Relaxed structures from a DFT study of interstitial O in Si3N4 (P63/m)

They can include metastable forms, forms that only their symmetry keeps from distorting, and reference structures, such as a clean host or a free molecule. Many lattices were held, and may come from another functional. Learned potentials proposed many of the starting structures, and made any amorphous part.

A supercell with the defect (48 N, 1 O and 36 Si atoms, charge +1, net moment 1 μB), relaxed in r2SCAN:
85
Lattice="3.8027 -6.5865 -5.8122 3.8027 6.5865 -5.8122 7.6055 0 5.8122" pbc="T T T"
N 6.195 -1.99 -9.437
N 6.603 2.189 -9.424
N 9.643 -0.07 -9.342
Si 5.389 -1.531 -7.982
Si 9.96 -1.143 -7.995
Si 7.39 2.707 -7.965
Si 7.816 -2.679 -6.534
N 6.233 -1.975 -6.533
N 9.997 -0.217 -6.546
Si 5.155 1.132 -6.549
Si 9.86 1.503 -6.545
N 6.58 2.128 -6.546
N 7.971 4.139 -5.23
N 5.18 -4.536 -5.083
Si 3.579 -3.885 -5.08
N 8.626 -2.176 -5.091
N 11.401 -2.2 -5.089
Si 5.402 -1.522 -5.082
Si 12.989 -1.532 -5.088
Si 10.027 -1.159 -5.084
N 5.211 0.203 -5.087
N 12.85 0.195 -5.086
N 9.028 1.834 -5.075
Si 7.447 2.43 -5.114
N 4.675 4.43 -5.096
N 3.802 -2.175 -5.043
Si 5.77 5.701 -5.024
O 7.183 4.968 -4.574
N 6.595 2.174 -3.655
Si 5.97 -4.952 -3.592
N 7.601 -4.399 -3.642
N 10.386 -4.411 -3.638
Si 7.835 -2.679 -3.639
N 6.242 -1.97 -3.632
N 2.365 -0.207 -3.607
N 10.028 -0.233 -3.616
Si 12.817 1.14 -3.63
Si 5.171 1.154 -3.642
Si 9.853 1.476 -3.607
N 3.788 2.178 -3.641
N 11.429 2.174 -3.629
Si 3.955 3.884 -3.616
Si 11.189 -3.906 -2.183
N 8.681 -2.221 -2.204
Si 5.426 -1.503 -2.183
Si 10.047 -1.169 -2.17
N 5.208 0.215 -2.189
N 12.814 0.19 -2.183
N 8.981 1.973 -2.19
Si 7.398 2.69 -2.192
N 4.806 4.368 -2.186
N 7.578 4.415 -2.204
Si 9.177 5.075 -2.195
N 5.207 -4.471 -2.115
N 11.414 -2.202 -2.147
N 3.799 -2.148 -2.07
Si 2.382 -1.134 -2.143
Si 7.899 -2.707 -0.751
N 6.376 -1.907 -0.788
N 9.989 4.597 -0.752
Si 9.011 -5.449 -0.727
N 7.636 -4.408 -0.725
N 10.398 -4.414 -0.722
N 9.985 -0.215 -0.718
N 2.242 -0.146 -0.715
Si 5.195 1.168 -0.744
Si 9.794 1.506 -0.725
Si 2.195 1.595 -0.73
N 3.806 2.19 -0.721
N 6.589 2.189 -0.745
N 11.389 2.176 -0.731
Si 11.558 3.885 -0.749
N 8.654 -2.206 0.733
Si 5.663 -1.46 0.678
Si 10.025 -1.145 0.746
N 5.263 0.203 0.704
N 8.967 1.961 0.724
Si 7.388 2.675 0.72
Si 7.857 -2.709 2.188
N 6.289 -1.948 2.191
Si 5.186 1.157 2.17
Si 9.796 1.517 2.18
N 5.204 0.207 3.617
N 8.98 2.01 3.622
N 8.636 -2.211 3.652

A supercell with the defect (48 N, 1 O and 36 Si atoms, charge +1, net moment 1 μB), relaxed in HSE06:
85
Lattice="3.8027 -6.5865 -5.8122 3.8027 6.5865 -5.8122 7.6055 0 5.8122" pbc="T T T"
N 6.193 -1.99 -9.436
N 6.602 2.19 -9.424
N 9.647 -0.073 -9.347
Si 5.388 -1.533 -7.981
Si 9.963 -1.145 -7.999
Si 7.389 2.711 -7.964
Si 7.817 -2.68 -6.533
N 6.232 -1.979 -6.533
N 9.999 -0.219 -6.549
Si 5.155 1.131 -6.546
Si 9.86 1.502 -6.547
N 6.58 2.132 -6.543
N 7.972 4.142 -5.201
N 5.177 -4.539 -5.082
Si 3.577 -3.883 -5.08
N 8.626 -2.176 -5.09
N 11.4 -2.199 -5.092
Si 5.402 -1.525 -5.082
Si 12.988 -1.533 -5.089
Si 10.028 -1.159 -5.086
N 5.213 0.201 -5.085
N 12.851 0.194 -5.084
N 9.031 1.835 -5.076
Si 7.448 2.42 -5.111
N 4.664 4.434 -5.096
N 3.802 -2.175 -5.044
Si 5.753 5.709 -5.032
O 7.175 4.976 -4.619
N 6.594 2.169 -3.654
Si 5.969 -4.953 -3.593
N 7.601 -4.4 -3.641
N 10.385 -4.408 -3.639
Si 7.835 -2.681 -3.638
N 6.24 -1.974 -3.631
N 2.366 -0.207 -3.607
N 10.026 -0.232 -3.618
Si 12.818 1.138 -3.628
Si 5.169 1.151 -3.639
Si 9.855 1.478 -3.607
N 3.788 2.177 -3.64
N 11.432 2.173 -3.627
Si 3.953 3.884 -3.614
Si 11.187 -3.902 -2.184
N 8.681 -2.22 -2.203
Si 5.423 -1.508 -2.181
Si 10.047 -1.167 -2.17
N 5.208 0.212 -2.186
N 12.816 0.19 -2.18
N 8.982 1.975 -2.19
Si 7.398 2.691 -2.194
N 4.805 4.369 -2.186
N 7.579 4.415 -2.219
Si 9.177 5.073 -2.197
N 5.204 -4.476 -2.115
N 11.412 -2.2 -2.146
N 3.799 -2.148 -2.062
Si 2.385 -1.134 -2.144
N 6.375 -1.913 -0.786
N 9.988 4.596 -0.753
Si 9.012 -5.451 -0.727
N 7.637 -4.41 -0.725
N 10.397 -4.412 -0.723
Si 7.902 -2.711 -0.75
N 9.985 -0.213 -0.719
N 2.23 -0.14 -0.721
Si 5.196 1.167 -0.743
Si 9.794 1.507 -0.725
Si 2.193 1.599 -0.732
N 3.806 2.189 -0.72
N 6.589 2.19 -0.746
N 11.389 2.176 -0.73
Si 11.556 3.884 -0.75
N 8.655 -2.205 0.734
Si 5.68 -1.457 0.683
Si 10.028 -1.144 0.745
N 5.269 0.203 0.707
N 8.966 1.962 0.725
Si 7.388 2.677 0.719
Si 7.864 -2.711 2.191
N 6.298 -1.95 2.194
Si 5.187 1.159 2.172
Si 9.795 1.519 2.18
N 5.206 0.206 3.618
N 8.979 2.016 3.621
N 8.64 -2.214 3.655

A supercell with the defect (48 N, 1 O and 36 Si atoms, charge +1, net moment 1 μB), relaxed in PBEsol:
85
Lattice="3.8027 -6.5865 -5.8122 3.8027 6.5865 -5.8122 7.6055 0 5.8122" pbc="T T T"
N 6.211 -2.002 -9.44
N 6.589 2.183 -9.427
N 9.62 -0.049 -9.33
Si 5.4 -1.549 -7.984
Si 9.967 -1.127 -7.995
Si 7.369 2.711 -7.967
Si 5.146 1.115 -6.551
N 6.563 2.123 -6.551
Si 7.835 -2.686 -6.535
N 6.245 -1.991 -6.535
N 9.998 -0.201 -6.544
Si 9.85 1.523 -6.545
N 7.945 4.157 -5.235
N 5.171 -4.526 -5.085
Si 3.561 -3.885 -5.082
N 8.642 -2.176 -5.092
N 11.402 -2.199 -5.09
Si 5.411 -1.54 -5.084
Si 12.998 -1.547 -5.089
Si 10.036 -1.144 -5.084
N 5.212 0.186 -5.089
N 12.845 0.181 -5.087
N 9.013 1.851 -5.076
Si 7.427 2.455 -5.118
N 4.703 4.422 -5.099
N 3.802 -2.176 -5.041
Si 5.78 5.718 -5.014
O 7.197 4.988 -4.514
N 6.578 2.18 -3.655
Si 5.961 -4.928 -3.59
N 7.602 -4.402 -3.644
N 10.373 -4.414 -3.639
Si 7.853 -2.685 -3.64
N 6.253 -1.988 -3.635
N 2.367 -0.194 -3.607
N 10.031 -0.218 -3.617
Si 5.166 1.14 -3.643
Si 12.805 1.126 -3.632
Si 9.843 1.495 -3.608
N 3.79 2.173 -3.643
N 11.427 2.175 -3.63
Si 3.978 3.878 -3.618
Si 11.172 -3.905 -2.184
N 8.699 -2.222 -2.206
Si 5.432 -1.525 -2.184
Si 10.058 -1.155 -2.17
N 5.208 0.197 -2.192
N 12.808 0.173 -2.186
N 8.971 1.987 -2.19
Si 7.38 2.691 -2.192
N 4.826 4.363 -2.187
N 7.578 4.418 -2.188
Si 9.186 5.062 -2.195
N 5.199 -4.444 -2.112
N 11.416 -2.203 -2.145
N 3.796 -2.147 -2.079
Si 2.392 -1.12 -2.144
Si 7.916 -2.71 -0.751
N 6.384 -1.922 -0.79
Si 11.578 3.881 -0.751
N 10.002 4.587 -0.751
Si 8.999 -5.463 -0.729
N 7.635 -4.409 -0.725
N 10.383 -4.417 -0.724
N 9.989 -0.201 -0.718
N 2.255 -0.137 -0.712
Si 5.19 1.15 -0.745
Si 9.787 1.522 -0.726
Si 2.192 1.609 -0.73
N 3.81 2.186 -0.723
N 6.577 2.185 -0.744
N 11.39 2.174 -0.733
N 8.668 -2.203 0.732
Si 5.651 -1.483 0.674
Si 10.035 -1.132 0.746
N 5.263 0.19 0.702
N 8.959 1.974 0.724
Si 7.373 2.677 0.72
Si 7.871 -2.71 2.186
N 6.294 -1.96 2.191
Si 5.178 1.142 2.166
Si 9.791 1.532 2.179
N 5.197 0.193 3.615
N 8.971 2.019 3.622
N 8.651 -2.209 3.65

A supercell with the defect (48 N, 1 O and 36 Si atoms, charge +1, net moment 1 μB), relaxed in RPBE:
85
Lattice="3.8027 -6.5865 -5.8122 3.8027 6.5865 -5.8122 7.6055 0 5.8122" pbc="T T T"
N 6.211 -1.997 -9.44
N 6.594 2.181 -9.426
N 9.601 -0.052 -9.329
Si 5.4 -1.545 -7.984
Si 9.962 -1.13 -7.995
Si 7.372 2.711 -7.966
Si 5.149 1.117 -6.551
N 6.566 2.123 -6.551
Si 7.832 -2.686 -6.534
N 6.246 -1.984 -6.534
N 9.991 -0.203 -6.544
Si 9.85 1.519 -6.544
N 7.952 4.156 -5.246
N 5.173 -4.525 -5.085
Si 3.564 -3.884 -5.081
N 8.639 -2.176 -5.092
N 11.402 -2.198 -5.089
Si 5.411 -1.537 -5.083
Si 12.998 -1.544 -5.089
Si 10.033 -1.147 -5.084
N 5.217 0.189 -5.088
N 12.852 0.183 -5.087
N 9.011 1.844 -5.074
Si 7.428 2.452 -5.118
N 4.702 4.417 -5.099
N 3.802 -2.174 -5.04
Si 5.77 5.716 -5.016
O 7.2 5 -4.526
N 6.58 2.18 -3.655
Si 5.96 -4.933 -3.59
N 7.602 -4.407 -3.644
N 10.378 -4.415 -3.638
Si 7.85 -2.687 -3.64
N 6.255 -1.981 -3.634
N 2.359 -0.196 -3.607
N 10.025 -0.221 -3.616
Si 5.168 1.142 -3.643
Si 12.809 1.128 -3.632
Si 9.842 1.49 -3.607
N 3.789 2.171 -3.644
N 11.427 2.173 -3.63
Si 3.975 3.877 -3.617
Si 11.176 -3.905 -2.183
N 8.697 -2.225 -2.206
Si 5.434 -1.52 -2.184
Si 10.055 -1.158 -2.17
N 5.212 0.201 -2.192
N 12.814 0.176 -2.186
N 8.969 1.982 -2.19
Si 7.382 2.692 -2.192
N 4.822 4.36 -2.186
N 7.578 4.419 -2.188
Si 9.186 5.064 -2.195
N 5.202 -4.444 -2.111
N 11.417 -2.202 -2.144
N 3.797 -2.144 -2.077
Si 2.386 -1.122 -2.144
Si 7.914 -2.711 -0.751
N 6.39 -1.91 -0.791
Si 11.574 3.879 -0.751
N 10.003 4.591 -0.751
Si 9.003 -5.461 -0.729
N 7.635 -4.41 -0.723
N 10.389 -4.42 -0.723
N 9.98 -0.205 -0.718
N 2.241 -0.138 -0.714
Si 5.194 1.153 -0.745
Si 9.785 1.517 -0.726
Si 2.191 1.606 -0.73
N 3.809 2.184 -0.722
N 6.581 2.185 -0.744
N 11.388 2.171 -0.733
N 8.665 -2.204 0.733
Si 5.659 -1.476 0.674
Si 10.031 -1.134 0.746
N 5.274 0.195 0.702
N 8.957 1.968 0.724
Si 7.376 2.677 0.72
Si 7.868 -2.711 2.186
N 6.296 -1.956 2.191
Si 5.184 1.144 2.167
Si 9.789 1.529 2.179
N 5.203 0.196 3.616
N 8.972 2.017 3.621
N 8.648 -2.212 3.65
